Relaxed surfaces of CaMn2Bi2 (P-3m1)

Miller indices refer to the conventional cell with roughly a = 4.6 Å, c = 7.7 Å. A slab's termination, or an adsorbate's site, needn't be the most stable one. Unless it was free, the lattice is the bulk crystal's, which may come from another functional.

A (0001) slab (8 Bi, 4 Ca and 8 Mn atoms), relaxed in r2SCAN:
20
Lattice="4.6251 0 0 0 8.0109 0 0 0 30.2341" pbc="T T F"
Ca 0 7.966 8.185
Bi 0 5.218 9.297
Bi 2.313 1.473 9.384
Mn 2.313 6.603 10.387
Mn 0 2.719 10.47
Mn 0 5.37 12.103
Mn 2.313 1.316 12.219
Bi 0 2.691 13.231
Bi 2.313 6.66 13.199
Ca 2.313 4.03 15.132
Ca 0 7.988 15.094
Bi 2.313 1.316 16.996
Bi 0 5.358 17.027
Mn 0 2.69 18.008
Mn 2.313 6.647 18.123
Mn 2.313 1.286 19.757
Mn 0 5.413 19.84
Bi 0 2.532 20.844
Bi 2.313 6.798 20.93
Ca 2.313 4.051 22.042

A (0001) slab with CH3 added as an adsorbate (16 Bi, 1 C, 8 Ca, 3 H and 16 Mn atoms), relaxed in r2SCAN with the first 22 atoms held:
44
Lattice="4.6251 8.0109 0 -4.6251 8.0109 0 0 0 30.2341" pbc="T T F"
Ca 0 7.966 6.935
Ca 0 15.977 6.935
Bi 0 5.218 8.047
Bi 0 13.229 8.047
Bi -2.313 9.484 8.134
Bi 2.313 9.484 8.134
Mn -2.313 6.603 9.137
Mn 2.313 6.603 9.137
Mn 0 2.719 9.22
Mn 0 10.73 9.22
Mn 0 5.37 10.853
Mn 0 13.381 10.853
Mn -2.313 9.327 10.969
Mn 2.313 9.327 10.969
Bi -2.313 6.66 11.949
Bi 2.313 6.66 11.949
Bi 0 2.691 11.981
Bi 0 10.702 11.981
Ca 0 7.988 13.844
Ca 0 15.999 13.844
Ca -2.313 4.03 13.882
Ca 2.313 4.03 13.882
Bi 0 5.363 15.733
Bi -2.243 9.335 15.773
Bi 2.244 9.334 15.772
Bi 0 13.363 15.807
Mn -0.001 2.649 16.587
Mn -2.309 6.661 16.861
Mn 2.308 6.661 16.863
Mn 0.001 10.743 16.938
Mn 0 5.325 18.53
Mn -2.151 9.305 18.599
Mn 2.156 9.303 18.598
Mn -0.001 13.43 18.661
Bi 0.001 2.444 19.318
Bi -2.27 6.725 19.653
Bi 2.267 6.724 19.655
Bi 0.003 10.765 19.806
Ca -1.846 4.045 21.154
Ca 1.845 4.044 21.167
C -0.058 4.334 22.872
H -0.598 5.292 22.99
H -0.688 3.561 23.356
H 0.758 4.444 23.607

A (0001) slab (16 Bi, 8 Ca and 16 Mn atoms), relaxed in r2SCAN with the first 22 atoms held:
40
Lattice="4.6251 8.0109 0 -4.6251 8.0109 0 0 0 30.2341" pbc="T T F"
Ca 0 7.966 6.935
Ca 0 15.977 6.935
Bi 0 5.218 8.047
Bi 0 13.229 8.047
Bi -2.313 9.484 8.134
Bi 2.313 9.484 8.134
Mn -2.313 6.603 9.137
Mn 2.313 6.603 9.137
Mn 0 2.719 9.22
Mn 0 10.73 9.22
Mn 0 5.37 10.853
Mn 0 13.381 10.853
Mn -2.313 9.327 10.969
Mn 2.313 9.327 10.969
Bi -2.313 6.66 11.949
Bi 2.313 6.66 11.949
Bi 0 2.691 11.981
Bi 0 10.702 11.981
Ca 0 7.988 13.844
Ca 0 15.999 13.844
Ca -2.313 4.03 13.882
Ca 2.313 4.03 13.882
Bi -2.311 9.327 15.735
Bi 2.311 9.327 15.735
Bi 0 5.356 15.77
Bi 0 13.366 15.769
Mn 0 2.685 16.749
Mn 0 10.698 16.755
Mn -2.314 6.646 16.865
Mn 2.314 6.646 16.866
Mn -2.309 9.294 18.493
Mn 2.309 9.293 18.493
Mn 0 5.413 18.575
Mn 0 13.423 18.575
Bi 0 2.527 19.577
Bi 0 10.542 19.583
Bi -2.313 6.793 19.666
Bi 2.314 6.793 19.667
Ca -2.308 4.047 20.77
Ca 2.309 4.047 20.77
